Relaxed surfaces of PoPb2O6 (P-31m)

Miller indices refer to the conventional cell with roughly a = 5.7 Å, c = 4.6 Å. A slab's termination, or an adsorbate's site, needn't be the most stable one. Unless it was free, the lattice is the bulk crystal's, which may come from another functional.

A (10-11) slab (24 O, 8 Pb and 4 Po atoms), relaxed in r2SCAN:
36
Lattice="5.6193 0 0 2.8096 6.781 0 0 0 27.3232" pbc="T T F"
O 4.404 6.423 7.334
O 6.641 2.629 7.718
Pb 5.721 0.78 8.166
O 7.487 5.438 8.215
Po 2.686 3.495 8.511
O 3.769 1.343 8.57
Pb 5.636 6.173 9.014
O 4.783 4.25 9.476
O 0.98 0.292 10.101
O 1.988 3.165 10.406
O 6.605 5.957 10.97
Pb 5.678 4.005 11.36
O 4.735 2.006 11.629
Po 2.848 6.75 11.951
O 3.803 4.726 12.224
Pb 2.894 2.757 12.459
O 1.921 0.847 12.836
O 6.699 3.642 13.157
O 7.349 6.427 14.166
O 3.698 2.442 14.487
Pb 2.725 0.532 14.864
O 4.626 5.344 15.1
Po 5.581 3.319 15.373
O 0.884 1.283 15.694
Pb 2.751 6.065 15.963
O 1.824 4.113 16.353
O 3.631 0.123 16.918
O 4.639 2.997 17.223
O 3.646 5.819 17.847
Pb 2.793 3.897 18.309
O 1.85 1.946 18.753
Po 5.743 6.575 18.813
O 6.561 4.631 19.108
Pb 5.517 2.508 19.157
O 4.597 0.659 19.605
O 4.025 3.647 19.989

A (11-22) slab (36 O, 12 Pb and 6 Po atoms), relaxed in r2SCAN:
54
Lattice="7.3401 0 0 0 9.7328 0 0 0 24.0382" pbc="T T F"
O 6.386 2.768 7.241
O 6.386 6.965 7.241
O 6.652 0 7.276
O 2.086 0 7.362
Po 4.562 0 7.607
Pb 0.774 1.674 7.704
O 2.095 3.267 7.745
O 2.095 6.466 7.745
Pb 0.774 8.058 7.704
O 4.369 4.866 8.836
O 4.322 1.478 8.937
O 4.322 8.255 8.937
Po 2.117 4.866 9.106
Pb 5.78 3.245 9.164
Pb 5.78 6.488 9.164
O 7.236 4.866 9.422
O 7.281 1.549 9.711
O 7.281 8.183 9.711
O 2.244 0 10.728
O 2.219 3.176 10.836
O 2.219 6.556 10.836
Po 0.005 0 11.158
Pb 3.658 1.615 11.162
O 5.16 3.138 11.181
O 5.16 6.595 11.181
Pb 3.658 8.118 11.162
O 5.089 0 11.393
O 0.1 4.866 12.645
O 0.029 1.728 12.857
Pb 1.531 3.252 12.877
Po 5.184 4.866 12.881
Pb 1.531 6.481 12.877
O 0.029 8.005 12.857
O 2.97 1.69 13.202
O 2.97 8.043 13.202
O 2.945 4.866 13.31
O 5.249 3.317 14.327
O 5.249 6.416 14.327
O 5.293 0 14.616
Po 3.072 0 14.932
Pb 6.749 1.622 14.875
Pb 6.749 8.111 14.875
O 0.867 3.388 15.102
O 0.867 6.345 15.102
O 0.82 0 15.202
O 3.094 1.599 16.293
Pb 4.416 3.192 16.335
Pb 4.416 6.541 16.335
O 3.094 8.134 16.293
Po 0.627 4.866 16.431
O 3.103 4.866 16.676
O 6.143 2.099 16.797
O 5.877 4.866 16.763
O 6.143 7.634 16.797

A (10-12) slab (30 O, 10 Pb and 5 Po atoms), relaxed in r2SCAN:
45
Lattice="5.6193 0 0 0 10.818 0 0 0 24.9734" pbc="T T F"
O 2.317 9.652 7.037
O 3.195 2.584 7.393
Pb 2.683 0.675 7.841
O 4.457 7.335 7.891
Po 2.924 4.499 8.322
O 1.756 6.375 8.532
O 0.774 0.985 8.687
Pb 2.834 8.363 8.682
O 4.758 4.777 9.211
O 3.847 10.339 9.249
Pb 5.58 6.97 9.614
O 0.998 8.893 9.75
O 2.013 3.603 9.883
Po 0.044 0.032 10.291
O 3.697 7.373 10.636
O 4.663 2.086 10.657
Pb 0.06 3.988 11.01
O 0.888 5.964 11.305
O 1.983 0.593 11.402
Pb 2.907 2.514 11.822
O 3.835 4.463 12.087
O 4.547 9.741 12.352
Po 2.81 6.44 12.487
O 1.073 3.139 12.622
O 1.784 8.417 12.886
Pb 2.713 10.365 13.151
O 3.636 1.468 13.572
O 4.731 6.915 13.668
Pb 5.559 8.892 13.964
O 1.922 5.506 14.337
O 0.956 10.794 14.316
Po 5.576 2.03 14.682
O 3.606 9.276 15.09
O 4.622 3.986 15.224
Pb 0.039 5.909 15.36
O 1.772 2.541 15.725
O 0.862 8.103 15.763
O 4.845 1.077 16.286
Pb 2.785 4.517 16.291
O 3.864 6.505 16.442
Po 2.695 8.38 16.651
Pb 2.936 1.387 17.132
O 1.163 5.544 17.082
O 2.425 10.295 17.581
O 3.302 3.227 17.936
